Relaxed crystal structures

ZnNi4O6 (Cmcm), relaxed in r2SCAN:
{"group": "Cmcm", "cell": {"a": 2.866, "b": 9.55, "c": 14.669}, "sites": [["Zn", "4c", 0, 0.1585, 0.25], ["Ni", "8f", 0, 0.0937, 0.6366], ["Ni", "8f", 0, 0.3631, 0.5442], ["O", "4a", 0, 0, 0], ["O", "4c", 0, 0.8058, 0.25], ["O", "8f", 0, 0.2776, 0.0741], ["O", "8f", 0, 0.4504, 0.6581]]}

Ni6B5 (Cmcm), relaxed in r2SCAN:
{"group": "Cmcm", "cell": {"a": 2.962, "b": 7.355, "c": 16.482}, "sites": [["Ni", "4a", 0, 0, 0], ["Ni", "8f", 0, 1.0168, 0.1605], ["Ni", "8f", 0, 0.297, 0.0755], ["Ni", "4c", 0, 0.3119, 0.25], ["B", "8f", 0, 0.5986, 0.0704], ["B", "8f", 0, 0.7323, 0.1611], ["B", "4c", 0, 0.5953, 0.25]]}

Ni3Pt7B (Cmcm), relaxed in r2SCAN:
{"group": "Cmcm", "cell": {"a": 2.749, "b": 8.936, "c": 24.424}, "sites": [["Ni", "4a", 0, 0, 0], ["Pt", "8f", 0, 0.2839, 0.0466], ["Pt", "8f", 0, 0.5507, 0.0936], ["Ni", "8f", 0, 0.8369, 0.1406], ["Pt", "8f", 0, 0.1165, 0.1886], ["Pt", "4c", 0, 0.3865, 0.25], ["B", "4c", 0, 0.7021, 0.25]]}

Ni3Ir3B5 (Cmcm), relaxed in r2SCAN:
{"group": "Cmcm", "cell": {"a": 2.99, "b": 7.432, "c": 18.962}, "sites": [["Ni", "4a", 0, 0, 0], ["Ni", "8f", 0, -0.0003, 0.1657], ["Ir", "8f", 0, 0.2754, 0.0818], ["Ir", "4c", 0, 0.2835, 0.25], ["B", "8f", 0, 0.5665, 0.0762], ["B", "8f", 0, 0.7111, 0.1622], ["B", "4c", 0, 0.5696, 0.25]]}

Ni3Pt7Si (Cmcm), relaxed in r2SCAN:
{"group": "Cmcm", "cell": {"a": 2.769, "b": 8.817, "c": 26.053}, "sites": [["Ni", "4a", 0, 0, 0], ["Pt", "8f", 0, 0.2817, 0.0435], ["Pt", "8f", 0, 0.5494, 0.0896], ["Ni", "8f", 0, 0.8323, 0.1314], ["Pt", "8f", 0, 0.1172, 0.1785], ["Pt", "4c", 0, 0.406, 0.25], ["Si", "4c", 0, 0.6882, 0.25]]}

Ni3IrPt6B (Cmcm), relaxed in r2SCAN:
{"group": "Cmcm", "cell": {"a": 2.746, "b": 9.204, "c": 23.453}, "sites": [["Ni", "4a", 0, 0, 0], ["Pt", "8f", 0, 0.2825, 0.0494], ["Pt", "8f", 0, 0.5493, 0.092], ["Ni", "8f", 0, 0.8475, 0.1454], ["Pt", "8f", 0, 0.1241, 0.1896], ["Ir", "4c", 0, 0.3991, 0.25], ["B", "4c", 0, 0.728, 0.25]]}

Ni3Pt6AuB (Cmcm), relaxed in r2SCAN:
{"group": "Cmcm", "cell": {"a": 2.752, "b": 8.834, "c": 25.143}, "sites": [["Ni", "4a", 0, 0, 0], ["Pt", "8f", 0, 0.2812, 0.0452], ["Pt", "8f", 0, 0.5488, 0.0931], ["Ni", "8f", 0, 0.8308, 0.1361], ["Pt", "8f", 0, 0.1134, 0.186], ["Au", "4c", 0, 0.3775, 0.25], ["B", "4c", 0, 0.648, 0.25]]}

Ni3PdPt6B (Cmcm), relaxed in r2SCAN:
{"group": "Cmcm", "cell": {"a": 2.75, "b": 8.871, "c": 24.515}, "sites": [["Ni", "4a", 0, 0, 0], ["Pt", "8f", 0, 0.2826, 0.0464], ["Pt", "8f", 0, 0.5498, 0.0944], ["Ni", "8f", 0, 0.8344, 0.1405], ["Pt", "8f", 0, 0.1141, 0.1889], ["Pd", "4c", 0, 0.382, 0.25], ["B", "4c", 0, 0.6927, 0.25]]}

Ni3Pt7B (Cmcm), relaxed in r2SCAN:
{"group": "Cmcm", "cell": {"a": 2.747, "b": 8.658, "c": 25.252}, "sites": [["Ni", "4a", 0, 0, 0], ["Pt", "8f", 0, 0.274, 0.0447], ["Ni", "8f", 0, 0.5499, 0.0896], ["Pt", "8f", 0, 0.8325, 0.1345], ["Pt", "8f", 0, 0.0989, 0.1878], ["Pt", "4c", 0, 0.366, 0.25], ["B", "4c", 0, 0.67, 0.25]]}

Ni5Al6 (Cmcm), relaxed in r2SCAN:
{"group": "Cmcm", "cell": {"a": 4.051, "b": 12.051, "c": 11.265}, "sites": [["Ni", "4a", 0, 0, 0], ["Ni", "8f", 0, 0.3332, 0.0075], ["Ni", "4c", 0, -0.0059, 0.25], ["Ni", "4c", 0, 0.3397, 0.25], ["Al", "8f", 0, 0.1658, 0.1299], ["Al", "8f", 0, 0.5071, 0.1264], ["Al", "8f", 0, 0.8271, 0.1267]]}

Ni3Pt7B (Amm2), relaxed in r2SCAN:
{"group": "Amm2", "cell": {"a": 2.776, "b": 2.758, "c": 38.613}, "sites": [["Pt", "2a", 0, 0, 0], ["Ni", "2b", 0.5, 0, 0.547], ["Pt", "2a", 0, 0, 0.0905], ["Pt", "2b", 0.5, 0, 0.6438], ["Ni", "2a", 0, 0, 0.188], ["Pt", "2b", 0.5, 0, 0.7322], ["Pt", "2a", 0, 0, 0.2856], ["Ni", "2b", 0.5, 0, 0.8297], ["Pt", "2a", 0, 0, 0.3734], ["Pt", "2b", 0.5, 0, 0.9303], ["B", "2a", 0, 0, 0.4574]]}

Ni3Pt7B (P3m1), relaxed in r2SCAN:
{"group": "P3m1", "cell": {"a": 2.768, "c": 22.607}, "sites": [["Pt", "1a", 0, 0, 0], ["Pt", "1b", "1/3", "2/3", 0.1089], ["Ni", "1c", "2/3", "1/3", 0.1987], ["Pt", "1a", 0, 0, 0.291], ["Ni", "1b", "1/3", "2/3", 0.3834], ["Pt", "1c", "2/3", "1/3", 0.473], ["Pt", "1a", 0, 0, 0.5794], ["Ni", "1b", "1/3", "2/3", 0.6691], ["Pt", "1c", "2/3", "1/3", 0.7592], ["Pt", "1a", 0, 0, 0.8677], ["B", "1b", "1/3", "2/3", 0.9338]]}
